Relaxed point defects in Ga4SeS3 (P63/mmc)

Each is one defect in a periodic cell, named by the atoms that it adds and removes. Nearby atoms may have rearranged, and its site needn't be the most stable one. Unless it was free, the lattice is the bulk crystal's, which may come from another functional.

One interstitial Se atom (Ga48S36Se13, charge +4), relaxed in r2SCAN+rVV10:
97
Lattice="10.8659 6.2734 0 0 12.5468 0 0 0 15.7502" pbc="T T T"
S 0.011 10.218 1.126
S 2.017 13.693 1.119
S 8.962 7.368 1.366
Se 3.686 10.415 1.477
Se 0.012 4.182 1.57
S 5.448 7.316 1.643
S 7.25 10.437 1.643
Se 7.248 16.711 1.572
S 3.67 4.2 1.693
S 1.803 7.27 1.653
S 9.058 13.536 1.694
S 5.466 13.617 1.653
Ga 1.684 11.57 1.942
Ga 0.104 1.884 2.082
Ga 9.283 17.783 2.084
Ga 3.607 8.292 2.694
Ga 0.008 8.372 2.656
Ga 7.223 8.372 2.72
Ga 5.484 11.543 2.693
Ga 3.611 14.619 2.652
Ga 1.874 5.222 2.757
Ga 5.429 5.29 2.77
Ga 8.995 11.467 2.771
Ga 7.275 14.579 2.759
Se 0.245 12.402 3.783
Ga 3.559 2.116 5.137
Ga 3.56 8.328 5.107
Ga 5.425 11.566 5.105
Ga 10.808 14.664 5.139
Ga 1.817 5.229 5.174
Ga 5.39 5.319 5.194
Ga 7.168 8.401 5.194
Ga 8.946 11.482 5.195
Ga 7.239 14.621 5.175
Ga 1.509 11.674 5.796
S 3.598 4.191 6.201
S 1.768 7.339 6.171
S 9.086 7.293 6.211
Se 3.538 10.498 6.228
S 5.385 13.611 6.17
S 9.027 13.597 6.204
S 5.377 7.377 6.253
S 7.155 10.465 6.251
Se 6.971 4.071 6.577
Se 10.819 10.738 6.574
S 1.977 1.148 6.668
S 10.855 16.527 6.659
Ga 8.966 5.196 7.097
Ga 10.843 8.448 7.097
Se 7.218 8.384 9.313
Se 0.009 8.31 9.382
Se 3.676 14.664 9.379
S 0.003 2.101 9.486
S 1.836 5.225 9.465
S 5.419 5.243 9.486
S 9.046 5.226 9.491
S 3.635 8.36 9.46
S 1.843 11.486 9.475
S 5.448 11.497 9.461
S 9.038 11.511 9.485
S 7.258 14.62 9.468
Ga 8.987 7.363 10.545
Ga 0.086 10.422 10.542
Ga 3.676 10.428 10.541
Ga 1.89 13.539 10.542
Ga 3.621 4.231 10.58
Ga 0.007 4.309 10.557
Ga 1.887 7.288 10.556
Ga 5.395 7.31 10.562
Ga 7.237 10.498 10.564
Ga 5.495 13.546 10.557
Ga 9.015 13.573 10.581
Ga 7.14 16.663 10.559
Ga 0.011 4.208 13.002
Ga 3.635 4.24 12.997
Ga 1.878 7.282 12.981
Ga 5.414 7.306 12.994
Ga 9.07 7.309 12.988
Ga 3.664 10.433 12.984
Ga 0.005 10.463 12.972
Ga 7.249 10.486 12.996
Ga 1.812 13.589 12.972
Ga 5.504 13.559 12.983
Ga 9.017 13.559 12.997
Ga 7.236 16.716 13.005
S 0.006 2.088 13.992
S 1.821 11.498 13.991
S 9.067 17.774 14.002
S 1.818 5.222 14.07
S 5.45 5.235 14.059
Se 0.017 8.334 14.129
S 3.637 8.358 14.063
S 5.446 11.497 14.063
S 9.061 11.491 14.06
Se 3.662 14.645 14.128
S 7.259 14.643 14.07
Se 7.251 8.364 14.182

One interstitial Se atom (Ga48S36Se13, charge -2), loosely relaxed in r2SCAN+rVV10:
97
Lattice="10.8659 6.2734 0 0 12.5468 0 0 0 15.7502" pbc="T T T"
S 1.824 1.506 1.243
Se 3.625 10.362 1.379
S 5.569 7.266 1.534
Se 10.777 10.57 1.478
S 8.847 13.505 1.523
S 10.794 16.533 1.509
Se 7.262 16.728 1.545
S 3.682 4.288 1.648
S 1.8 7.282 1.663
S 9.147 7.298 1.731
S 7.195 10.433 1.688
S 5.342 13.591 1.726
Ga 0.147 2.13 2.634
Ga 3.467 2.142 2.65
Ga 3.746 8.27 2.584
Ga 10.672 14.5 2.591
Ga 1.82 5.215 2.678
Ga 5.45 5.286 2.717
Ga 7.279 8.335 2.695
Ga 5.309 11.457 2.691
Ga 8.955 11.535 2.715
Ga 7.182 14.6 2.705
Ga 9.225 17.71 2.698
Ga 1.759 10.123 3.16
Se 1.695 12.368 3.756
Ga 3.556 8.444 5.015
Ga 0.078 8.477 5.022
Ga 0.093 2.168 5.113
Ga 3.526 2.173 5.133
Ga 1.817 5.257 5.115
Ga 5.415 5.351 5.141
Ga 7.241 8.393 5.127
Ga 5.378 11.53 5.128
Ga 9.009 11.619 5.142
Ga 7.239 14.643 5.134
Ga 9.153 17.79 5.134
Ga 1.748 11.726 5.958
S 1.815 7.36 6.108
S 9.114 7.361 6.117
S 5.379 13.633 6.14
S 3.64 4.293 6.203
S 5.431 7.407 6.205
S 7.226 10.504 6.163
S 9.039 13.67 6.206
Se 7.237 4.236 6.317
Se 10.824 10.575 6.371
S 10.764 16.68 6.426
Se 3.697 10.416 6.525
S 1.802 1.425 6.617
Se 0.028 8.37 9.391
Se 7.264 8.376 9.366
Se 3.66 14.654 9.418
S 1.833 5.236 9.533
S 5.452 5.245 9.542
S 9.073 5.242 9.548
S 5.456 11.52 9.547
S 9.067 11.514 9.543
S 7.271 14.653 9.528
S 0.009 2.105 9.569
S 3.637 8.369 9.56
S 1.827 11.52 9.573
Ga 1.811 1.064 10.622
Ga 0.018 4.205 10.599
Ga 3.643 4.23 10.608
Ga 7.26 4.192 10.593
Ga 1.849 7.303 10.608
Ga 5.441 7.321 10.597
Ga 9.079 7.32 10.606
Ga 0.008 10.483 10.609
Ga 3.652 10.464 10.608
Ga 7.261 10.484 10.594
Ga 5.497 13.596 10.609
Ga 9.053 13.594 10.594
Ga 0.021 4.198 13.039
Ga 3.646 4.219 13.039
Ga 1.851 7.295 13.037
Ga 5.441 7.32 13.033
Ga 9.087 7.318 13.035
Ga 0.018 10.487 13.046
Ga 3.639 10.468 13.049
Ga 7.256 10.484 13.029
Ga 5.489 13.594 13.034
Ga 9.052 13.593 13.027
Ga 7.266 16.738 13.036
Ga 1.814 1.051 13.057
S 0.005 2.106 14.08
S 1.834 5.228 14.105
S 5.458 5.243 14.085
S 9.072 5.239 14.093
S 3.64 8.363 14.078
S 1.826 11.512 14.094
S 5.456 11.515 14.091
S 9.062 11.514 14.073
S 7.272 14.652 14.094
Se 0.022 8.361 14.24
Se 3.665 14.652 14.24
Se 7.265 8.378 14.254

One interstitial Se atom (Ga48S36Se13, charge +1, atomic moments summing to 0.7 μB), relaxed in r2SCAN+rVV10:
97
Lattice="10.8659 6.2734 0 0 12.5468 0 0 0 15.7502" pbc="T T T"
S 3.386 4.341 1.001
Se 7.412 16.64 1.336
Se 0.003 4.181 1.526
Se 3.653 10.438 1.48
S 5.587 13.513 1.495
S 9.094 7.307 1.635
S 1.818 13.584 1.649
S 9.105 13.569 1.627
S 1.822 7.326 1.677
S 5.45 7.331 1.667
S 7.256 10.427 1.681
S 0.035 10.474 1.688
Ga 3.734 2.264 1.989
Ga 5.325 5.078 1.98
Ga 0.013 2.077 2.718
Ga 1.905 5.213 2.677
Ga 9.085 5.247 2.712
Ga 3.618 8.34 2.723
Ga 7.306 8.333 2.72
Ga 0.002 8.362 2.718
Ga 1.855 11.499 2.719
Ga 5.461 11.508 2.708
Ga 9.038 11.522 2.72
Ga 7.289 14.594 2.704
Se 4.725 3.576 3.936
Ga 0.011 2.08 5.148
Ga 1.858 11.5 5.146
Ga 9.04 11.523 5.149
Ga 1.906 5.213 5.194
Ga 9.084 5.248 5.159
Ga 3.619 8.338 5.15
Ga 7.305 8.335 5.152
Ga 0.003 8.361 5.154
Ga 5.462 11.51 5.16
Ga 7.292 14.596 5.165
Ga 3.736 2.271 5.887
Ga 5.329 5.084 5.889
S 1.822 7.326 6.196
S 5.452 7.338 6.211
S 9.095 7.308 6.234
S 7.256 10.43 6.19
S 0.037 10.477 6.178
S 1.821 13.589 6.213
S 9.105 13.569 6.244
Se 0.003 4.182 6.345
Se 3.654 10.44 6.387
S 5.587 13.516 6.371
Se 7.414 16.639 6.537
S 3.389 4.345 6.871
Se 7.237 8.36 9.382
Se 3.614 14.615 9.435
Se 10.852 14.639 9.36
S 9.056 5.23 9.543
S 3.61 8.36 9.524
S 10.854 8.355 9.517
S 1.797 11.488 9.531
S 5.425 11.484 9.533
S 9.035 11.499 9.521
S 7.244 14.626 9.549
S 1.767 5.241 9.601
S 5.431 5.227 9.564
Ga 3.601 4.215 10.6
Ga 1.811 7.341 10.599
Ga 5.399 7.322 10.594
Ga 9.071 7.308 10.593
Ga 3.611 10.448 10.59
Ga 10.817 10.435 10.597
Ga 7.239 10.475 10.592
Ga 5.47 13.55 10.599
Ga 1.749 13.555 10.596
Ga 9.042 13.568 10.592
Ga 7.254 16.72 10.596
Ga 10.858 16.738 10.593
Ga 1.75 1.012 13.027
Ga 3.608 4.21 13.023
Ga 1.816 7.338 13.022
Ga 5.403 7.321 13.028
Ga 9.069 7.31 13.029
Ga 3.618 10.446 13.033
Ga 10.816 10.433 13.023
Ga 7.234 10.471 13.029
Ga 5.469 13.549 13.021
Ga 9.038 13.564 13.03
Ga 7.249 16.723 13.025
Ga 10.861 16.746 13.028
S 1.77 5.236 14.015
S 5.431 5.23 14.065
S 9.053 5.231 14.076
S 3.614 8.358 14.099
S 10.853 8.356 14.106
S 1.804 11.491 14.089
S 5.426 11.488 14.092
S 9.031 11.492 14.1
S 7.241 14.628 14.071
Se 7.237 8.359 14.245
Se 3.615 14.612 14.191
Se 10.852 14.641 14.25

One interstitial Se atom (Ga48S36Se13, charge +3, atomic moments summing to 0.6 μB), relaxed in r2SCAN+rVV10:
97
Lattice="10.8659 6.2734 0 0 12.5468 0 0 0 15.7502" pbc="T T T"
S 10.857 16.565 1.07
S 1.88 1.252 1.256
Se 3.674 10.47 1.444
Se 10.861 10.536 1.373
S 9.075 7.457 1.542
Se 7.254 4.23 1.584
S 1.808 7.348 1.634
S 5.437 7.351 1.632
S 5.455 13.653 1.635
S 3.658 4.225 1.678
S 7.235 10.464 1.65
S 9.04 13.608 1.658
Ga 1.669 11.632 1.942
Ga 9.298 17.845 2.129
Ga 0.126 2.124 2.639
Ga 3.574 2.083 2.627
Ga 1.795 5.249 2.649
Ga 10.861 14.729 2.61
Ga 3.61 8.356 2.678
Ga 7.246 8.372 2.693
Ga 9.059 11.505 2.668
Ga 5.469 11.581 2.679
Ga 7.26 14.622 2.734
Ga 5.4 5.323 2.754
Se 0.304 12.109 3.879
Ga 3.569 2.111 5.103
Ga 1.798 5.209 5.079
Ga 3.564 8.341 5.093
Ga 8.975 11.472 5.104
Ga 5.416 11.57 5.096
Ga 10.8 14.696 5.106
Ga 5.377 5.329 5.177
Ga 7.151 8.405 5.151
Ga 7.236 14.611 5.15
Ga 1.529 11.573 5.88
S 1.757 7.329 6.106
S 3.577 4.194 6.161
S 5.372 7.378 6.246
S 7.183 10.478 6.201
S 5.389 13.611 6.169
S 9.033 13.582 6.156
S 9.051 7.292 6.255
Se 3.592 10.463 6.302
Se 10.828 10.739 6.544
Se 6.969 4.065 6.553
S 1.987 13.658 6.648
S 10.855 16.451 6.778
Ga 10.863 8.429 7.007
Ga 8.985 17.717 7.068
Se 7.207 8.372 9.316
Se 0.011 8.269 9.41
Se 3.68 14.642 9.372
S 0.008 2.09 9.461
S 1.843 5.211 9.47
S 5.416 5.226 9.491
S 3.636 8.343 9.468
S 1.844 11.468 9.493
S 5.449 11.483 9.471
S 9.037 11.492 9.485
S 7.259 14.601 9.471
S 9.047 17.746 9.496
Ga 0.009 4.283 10.547
Ga 9.001 7.348 10.524
Ga 1.881 13.536 10.54
Ga 3.623 4.204 10.583
Ga 1.898 7.265 10.573
Ga 5.396 7.293 10.57
Ga 0.083 10.396 10.552
Ga 3.68 10.41 10.552
Ga 7.238 10.481 10.569
Ga 5.494 13.534 10.567
Ga 9.006 13.546 10.592
Ga 7.141 16.649 10.556
Ga 0.006 4.182 12.996
Ga 3.643 4.206 13.003
Ga 1.891 7.26 12.992
Ga 5.416 7.29 13.002
Ga 9.087 7.306 12.97
Ga 3.671 10.424 12.993
Ga 0.001 10.455 12.979
Ga 7.255 10.464 12.999
Ga 5.493 13.547 12.995
Ga 9.011 13.546 13.005
Ga 1.811 13.574 12.974
Ga 7.237 16.699 13.001
S 0.012 2.071 13.999
S 1.823 11.483 13.995
S 9.059 17.775 13.995
S 1.821 5.192 14.062
S 5.454 5.216 14.061
Se 0.023 8.319 14.13
S 3.642 8.349 14.073
S 5.458 11.481 14.068
S 9.061 11.475 14.06
S 7.253 14.63 14.077
Se 7.264 8.337 14.188
Se 3.65 14.62 14.16

One interstitial Se atom (Ga48S36Se13, charge -1, atomic moments summing to 0.6 μB), loosely relaxed in r2SCAN+rVV10:
97
Lattice="10.8659 6.2734 0 0 12.5468 0 0 0 15.7502" pbc="T T T"
Se 3.764 10.358 1.231
S 1.824 1.453 1.277
S 10.684 16.571 1.394
Se 7.242 4.202 1.545
Se 10.796 10.559 1.489
S 3.667 4.292 1.645
S 5.5 7.303 1.637
S 8.94 13.558 1.631
S 1.798 7.302 1.659
S 9.122 7.328 1.728
S 7.213 10.468 1.693
S 5.363 13.611 1.728
Ga 0.149 2.118 2.644
Ga 3.471 2.154 2.649
Ga 3.668 8.338 2.644
Ga 1.777 10.416 2.592
Ga 1.82 5.224 2.686
Ga 5.425 5.276 2.74
Ga 7.27 8.372 2.711
Ga 5.341 11.496 2.698
Ga 8.989 11.533 2.734
Ga 7.194 14.626 2.722
Ga 10.769 14.59 2.655
Ga 9.167 17.761 2.702
Se 1.774 12.314 3.823
Ga 0.084 2.146 5.128
Ga 3.516 2.161 5.139
Ga 1.818 5.263 5.122
Ga 3.622 8.414 5.098
Ga 7.247 8.401 5.138
Ga 5.372 11.523 5.142
Ga 7.219 14.654 5.146
Ga 10.84 14.696 5.117
Ga 9.137 17.793 5.144
Ga 5.402 5.3 5.157
Ga 9.011 11.571 5.155
Ga 1.762 11.637 6.019
S 1.805 7.377 6.118
S 9.101 7.355 6.134
S 5.372 13.628 6.142
S 3.616 4.277 6.224
S 5.438 7.375 6.205
S 7.219 10.5 6.185
S 9.019 13.639 6.216
Se 7.238 4.234 6.344
Se 10.84 10.551 6.377
S 10.741 16.665 6.432
S 1.792 1.358 6.603
Se 3.73 10.387 6.572
Se 0.027 8.361 9.389
Se 7.264 8.372 9.363
Se 3.658 14.65 9.414
S 1.834 5.228 9.525
S 5.451 5.24 9.539
S 9.071 5.239 9.545
S 3.638 8.36 9.548
S 5.458 11.517 9.55
S 9.07 11.509 9.539
S 7.271 14.647 9.521
S 0.009 2.102 9.564
S 1.826 11.516 9.558
Ga 1.81 1.058 10.615
Ga 0.02 4.201 10.599
Ga 3.642 4.226 10.606
Ga 1.852 7.293 10.598
Ga 5.442 7.317 10.593
Ga 9.08 7.318 10.603
Ga 0.008 10.479 10.599
Ga 3.649 10.456 10.595
Ga 7.265 10.478 10.593
Ga 5.496 13.596 10.606
Ga 9.049 13.587 10.592
Ga 7.258 16.732 10.591
Ga 0.018 4.194 13.04
Ga 3.645 4.216 13.04
Ga 1.853 7.285 13.024
Ga 5.446 7.312 13.029
Ga 9.085 7.317 13.034
Ga 0.017 10.483 13.033
Ga 3.64 10.463 13.033
Ga 7.263 10.476 13.028
Ga 5.492 13.597 13.031
Ga 9.046 13.585 13.026
Ga 7.261 16.73 13.035
Ga 1.813 1.049 13.052
S 0.005 2.1 14.081
S 1.833 5.225 14.104
S 5.457 5.239 14.09
S 3.64 8.357 14.063
S 1.826 11.505 14.084
S 5.458 11.512 14.076
S 9.062 11.511 14.082
S 7.274 14.647 14.103
S 9.071 17.781 14.083
Se 0.025 8.354 14.222
Se 3.665 14.647 14.238
Se 7.262 8.373 14.26

One interstitial S atom (Ga48S37Se12, charge +2), relaxed in r2SCAN+rVV10:
97
Lattice="10.8659 6.2734 0 0 12.5468 0 0 0 15.7502" pbc="T T T"
S 3.413 4.33 1.082
Se 3.655 10.439 1.446
Se 7.39 16.644 1.41
Se 0.002 4.194 1.509
S 5.573 13.529 1.53
S 9.108 7.318 1.606
S 9.103 13.573 1.621
S 1.811 7.326 1.66
S 7.251 10.442 1.668
S 0.033 10.48 1.671
S 5.447 7.294 1.783
S 1.872 13.615 1.754
Ga 3.775 2.271 2.025
Ga 5.335 5.061 2.024
Ga 1.867 5.235 2.686
Ga 9.12 5.281 2.716
Ga -0.001 8.371 2.714
Ga 3.576 8.366 2.722
Ga 7.35 8.359 2.72
Ga 10.863 8.378 2.721
Ga 1.866 11.467 2.722
Ga 5.446 11.484 2.711
Ga 9.037 11.526 2.717
Ga 7.31 14.566 2.721
S 4.729 3.482 3.934
Ga 3.578 8.363 5.14
Ga 7.351 8.358 5.144
Ga 10.863 8.378 5.143
Ga 1.869 11.471 5.144
Ga 1.868 5.235 5.183
Ga 9.126 5.281 5.152
Ga 0.001 8.37 5.155
Ga 5.449 11.482 5.159
Ga 9.041 11.52 5.151
Ga 7.317 14.563 5.16
Ga 3.781 2.272 5.84
Ga 5.34 5.061 5.854
S 5.45 7.294 6.083
S 1.873 13.621 6.11
S 1.813 7.327 6.207
S 7.253 10.439 6.202
S 0.039 10.481 6.197
S 9.108 7.319 6.26
S 5.574 13.526 6.341
S 9.108 13.568 6.251
Se 0.005 4.19 6.362
Se 3.654 10.434 6.417
Se 7.398 16.647 6.463
S 3.415 4.328 6.788
Se 7.228 8.357 9.377
Se 3.608 14.617 9.421
Se 10.849 14.637 9.375
S 5.424 5.225 9.546
S 9.046 5.227 9.54
S 3.608 8.357 9.526
S 10.85 8.354 9.518
S 1.796 11.493 9.528
S 5.421 11.49 9.533
S 9.031 11.493 9.521
S 7.235 14.629 9.543
S 1.773 5.23 9.587
Ga 1.749 1.012 10.596
Ga 3.603 4.21 10.598
Ga 1.813 7.327 10.599
Ga 5.395 7.314 10.594
Ga 9.062 7.307 10.592
Ga 3.608 10.448 10.59
Ga 10.82 10.435 10.596
Ga 7.232 10.472 10.592
Ga 5.461 13.556 10.598
Ga 9.03 13.564 10.592
Ga 7.243 16.721 10.595
Ga 10.855 16.746 10.593
Ga 1.749 1.01 13.029
Ga 3.605 4.212 13.026
Ga 1.812 7.328 13.024
Ga 5.393 7.314 13.03
Ga 9.062 7.305 13.031
Ga 3.608 10.446 13.033
Ga 10.82 10.435 13.026
Ga 7.232 10.472 13.03
Ga 5.464 13.557 13.026
Ga 9.031 13.566 13.031
Ga 7.245 16.722 13.028
Ga 10.854 16.744 13.03
S 1.772 5.232 14.034
S 5.426 5.225 14.078
S 9.047 5.227 14.086
S 3.606 8.356 14.1
S 10.849 8.354 14.104
S 1.795 11.49 14.094
S 5.421 11.49 14.089
S 9.031 11.494 14.1
S 7.237 14.63 14.082
Se 7.226 8.356 14.245
Se 3.609 14.618 14.202
Se 10.848 14.637 14.251

One interstitial S atom (Ga48S37Se12, charge -2), loosely relaxed in r2SCAN+rVV10:
97
Lattice="10.8659 6.2734 0 0 12.5468 0 0 0 15.7502" pbc="T T T"
S 1.833 1.503 1.286
Se 3.729 10.378 1.33
Se 7.264 4.223 1.545
Se 10.812 10.593 1.504
S 10.75 16.621 1.498
S 3.678 4.333 1.638
S 5.521 7.337 1.625
S 8.957 13.595 1.606
S 1.814 7.363 1.729
S 9.141 7.365 1.725
S 7.22 10.49 1.691
S 5.368 13.642 1.733
Ga 0.175 2.148 2.695
Ga 3.467 2.186 2.697
Ga 1.841 5.253 2.715
Ga 5.438 5.309 2.728
Ga 3.704 8.351 2.714
Ga 7.287 8.391 2.719
Ga 1.795 10.672 2.711
Ga 5.369 11.535 2.717
Ga 8.997 11.576 2.726
Ga 7.213 14.639 2.723
Ga 10.771 14.613 2.713
Ga 9.157 17.811 2.717
S 1.875 12.516 3.928
Ga 5.439 5.307 5.148
Ga 8.999 11.574 5.148
Ga 0.176 2.144 5.175
Ga 3.468 2.185 5.176
Ga 1.842 5.253 5.157
Ga 3.704 8.349 5.158
Ga 7.288 8.389 5.152
Ga 1.797 10.68 5.156
Ga 5.37 11.535 5.154
Ga 7.217 14.64 5.15
Ga 10.77 14.612 5.159
Ga 9.155 17.81 5.153
S 1.812 7.362 6.143
S 9.141 7.362 6.147
S 5.371 13.644 6.137
S 3.677 4.331 6.236
S 5.52 7.337 6.25
S 7.22 10.488 6.18
Se 7.266 4.224 6.333
S 8.959 13.595 6.268
Se 10.815 10.591 6.368
S 10.753 16.623 6.368
Se 3.726 10.378 6.539
S 1.834 1.494 6.582
Se 0.006 8.357 9.391
Se 7.247 8.368 9.368
Se 3.64 14.644 9.385
S 1.814 5.22 9.533
S 5.44 5.234 9.545
S 9.055 5.236 9.545
S 1.808 11.501 9.548
S 5.441 11.508 9.545
S 9.046 11.509 9.545
S 7.249 14.641 9.526
S 3.619 8.358 9.558
S 10.862 8.368 9.55
Ga 1.8 1.044 10.591
Ga 3.628 4.206 10.595
Ga 1.831 7.287 10.599
Ga 5.425 7.313 10.595
Ga 9.071 7.318 10.598
Ga 3.626 10.461 10.594
Ga 7.244 10.475 10.595
Ga 10.863 10.461 10.593
Ga 5.463 13.592 10.597
Ga 9.029 13.587 10.596
Ga 7.248 16.726 10.592
Ga 10.863 16.751 10.597
Ga 1.798 1.051 13.035
Ga 0.006 4.186 13.034
Ga 3.624 4.204 13.03
Ga 7.246 4.187 13.033
Ga 1.833 7.29 13.027
Ga 5.43 7.31 13.028
Ga 9.071 7.311 13.028
Ga 0.006 10.476 13.031
Ga 3.62 10.455 13.031
Ga 7.243 10.475 13.028
Ga 5.468 13.593 13.023
Ga 9.031 13.582 13.03
S 1.817 5.225 14.097
S 5.434 5.233 14.082
S 3.625 8.352 14.069
S 10.855 8.367 14.078
S 1.812 11.509 14.08
S 5.436 11.507 14.074
S 9.05 11.502 14.077
S 7.253 14.647 14.093
S 9.061 17.776 14.082
Se 0.006 8.355 14.237
Se 3.645 14.641 14.24
Se 7.249 8.371 14.255

One interstitial S atom (Ga48S37Se12, charge +1, atomic moments summing to 0.6 μB), relaxed in r2SCAN+rVV10:
97
Lattice="10.8659 6.2734 0 0 12.5468 0 0 0 15.7502" pbc="T T T"
S 3.405 4.336 1.04
Se 7.403 16.647 1.361
Se 0.006 4.189 1.523
Se 3.659 10.443 1.47
S 5.575 13.529 1.532
S 9.101 7.313 1.626
S 9.102 13.572 1.633
S 1.822 7.329 1.676
S 5.454 7.31 1.703
S 7.257 10.433 1.673
S 0.041 10.48 1.682
S 1.855 13.611 1.715
Ga 3.764 2.301 2.079
Ga 5.323 5.055 2.067
Ga 0.007 2.089 2.724
Ga 1.902 5.22 2.679
Ga 9.096 5.258 2.71
Ga 3.618 8.35 2.72
Ga 7.315 8.34 2.717
Ga 0.004 8.368 2.717
Ga 1.864 11.492 2.723
Ga 5.462 11.502 2.713
Ga 9.04 11.521 2.72
Ga 7.295 14.599 2.711
S 4.704 3.571 3.933
Ga 0.007 2.085 5.15
Ga 3.615 8.348 5.144
Ga 7.316 8.337 5.147
Ga 1.862 11.488 5.148
Ga 9.041 11.52 5.15
Ga 1.902 5.217 5.192
Ga 9.098 5.256 5.154
Ga 0.006 8.366 5.153
Ga 5.463 11.503 5.162
Ga 7.297 14.593 5.161
Ga 3.755 2.289 5.777
Ga 5.317 5.041 5.808
S 1.823 7.328 6.194
S 5.451 7.297 6.152
S 9.098 7.31 6.242
S 7.257 10.429 6.195
S 0.038 10.478 6.188
S 1.846 13.6 6.166
S 9.104 13.572 6.238
Se 0.006 4.188 6.348
S 5.575 13.53 6.342
Se 3.659 10.438 6.399
Se 7.402 16.647 6.503
S 3.401 4.324 6.829
Se 7.231 8.357 9.38
Se 3.61 14.614 9.432
Se 10.848 14.637 9.367
S 9.052 5.228 9.545
S 3.606 8.356 9.526
S 10.851 8.354 9.519
S 1.797 11.488 9.531
S 5.421 11.486 9.534
S 9.031 11.495 9.524
S 7.239 14.628 9.545
S 1.771 5.234 9.593
S 5.428 5.225 9.558
Ga 1.749 1.009 10.597
Ga 3.603 4.21 10.6
Ga 1.809 7.33 10.599
Ga 5.395 7.316 10.595
Ga 9.066 7.308 10.593
Ga 3.609 10.445 10.59
Ga 10.819 10.435 10.596
Ga 7.232 10.472 10.593
Ga 5.465 13.553 10.599
Ga 9.033 13.567 10.592
Ga 7.247 16.72 10.596
Ga 10.857 16.74 10.594
Ga 1.75 1.012 13.027
Ga 3.602 4.208 13.024
Ga 1.813 7.329 13.023
Ga 5.398 7.316 13.028
Ga 9.065 7.31 13.03
Ga 3.611 10.446 13.033
Ga 10.819 10.434 13.025
Ga 7.232 10.471 13.03
Ga 5.463 13.551 13.022
Ga 9.031 13.564 13.03
Ga 7.247 16.72 13.027
Ga 10.86 16.743 13.029
S 1.769 5.233 14.029
S 5.426 5.225 14.065
S 9.052 5.23 14.075
S 3.609 8.356 14.097
S 10.85 8.355 14.106
S 1.799 11.492 14.092
S 5.423 11.486 14.091
S 9.031 11.492 14.099
S 7.236 14.626 14.075
Se 7.231 8.359 14.245
Se 3.611 14.613 14.194
Se 10.849 14.636 14.249

Ga in place of one Se atom (Ga49S36Se11, charge +1), relaxed in r2SCAN+rVV10:
96
Lattice="10.8659 6.2734 0 0 12.5468 0 0 0 15.7502" pbc="T T T"
Ga 9.448 9.639 0.233
Se 3.591 10.449 1.525
Se 7.243 16.721 1.522
S 5.431 7.315 1.645
S 5.426 13.583 1.643
S 10.856 16.729 1.646
S 1.719 1.175 1.72
S 3.49 4.192 1.714
S 1.752 7.187 1.711
S 9.128 13.445 1.706
S 9.133 7.424 1.818
S 7.349 10.469 1.808
Ga 3.62 2.093 2.727
Ga 5.362 5.234 2.714
Ga 3.589 8.288 2.714
Ga 0.001 8.357 2.721
Ga 5.433 11.53 2.739
Ga 1.743 11.572 2.715
Ga 7.279 14.539 2.7
Ga 9.09 17.765 2.747
Ga 1.624 5.111 2.832
Ga 7.199 8.344 2.793
Ga 9.355 11.359 2.837
Ga 0.038 2.407 2.863
Ga 7.253 14.589 5.138
Ga 5.396 5.238 5.154
Ga 3.616 8.315 5.152
Ga 7.215 8.346 5.218
Ga 0.002 8.371 5.161
Ga 1.772 11.524 5.154
Ga 5.452 11.513 5.17
Ga 3.636 14.628 5.167
Ga 9.078 17.785 5.178
Ga 0.009 2.134 5.299
Ga 1.775 5.199 5.287
Ga 9.101 11.478 5.277
S 3.628 4.169 6.232
S 1.805 7.321 6.227
S 5.405 7.297 6.248
S 9.049 7.311 6.238
S 7.239 10.455 6.228
S 1.829 13.587 6.239
S 5.448 13.587 6.219
S 9.062 13.6 6.224
S 10.865 16.73 6.225
Se 3.61 10.444 6.343
Se 7.235 16.712 6.345
Se 0.002 4.185 6.597
Se 3.647 2.121 9.369
Se 0.029 8.392 9.365
Se 7.253 8.382 9.356
S 0.022 2.094 9.521
S 1.855 5.263 9.506
S 5.45 5.251 9.539
S 3.638 8.383 9.537
S 1.83 11.509 9.52
S 5.437 11.531 9.516
S 9.057 11.538 9.519
S 7.255 14.665 9.513
S 9.069 17.781 9.514
Ga 0.03 4.213 10.506
Ga 9.083 7.314 10.548
Ga 7.245 10.502 10.549
Ga 3.641 4.229 10.591
Ga 7.26 4.2 10.587
Ga 1.848 7.328 10.59
Ga 5.43 7.329 10.584
Ga 0.017 10.503 10.584
Ga 3.64 10.474 10.587
Ga 1.824 13.588 10.556
Ga 5.476 13.604 10.583
Ga 9.051 13.625 10.556
Ga 0.061 4.227 12.922
Ga 3.634 4.223 13.03
Ga 7.259 4.208 13.031
Ga 1.844 7.323 13.03
Ga 5.4 7.308 13.024
Ga 9.08 7.295 12.973
Ga 0.023 10.51 13.023
Ga 3.643 10.468 13.031
Ga 7.229 10.503 12.973
Ga 1.879 13.561 12.983
Ga 5.484 13.6 13.023
Ga 9.054 13.68 12.984
S 0.04 2.109 13.968
S 9.081 11.542 13.969
S 1.81 5.237 14.089
S 5.443 5.246 14.095
S 9.076 5.258 14.088
S 3.636 8.377 14.095
S 1.835 11.523 14.089
S 5.461 11.518 14.087
S 7.266 14.664 14.09
Se 3.648 2.106 14.241
Se 0.018 8.396 14.241
Se 7.277 8.393 14.217
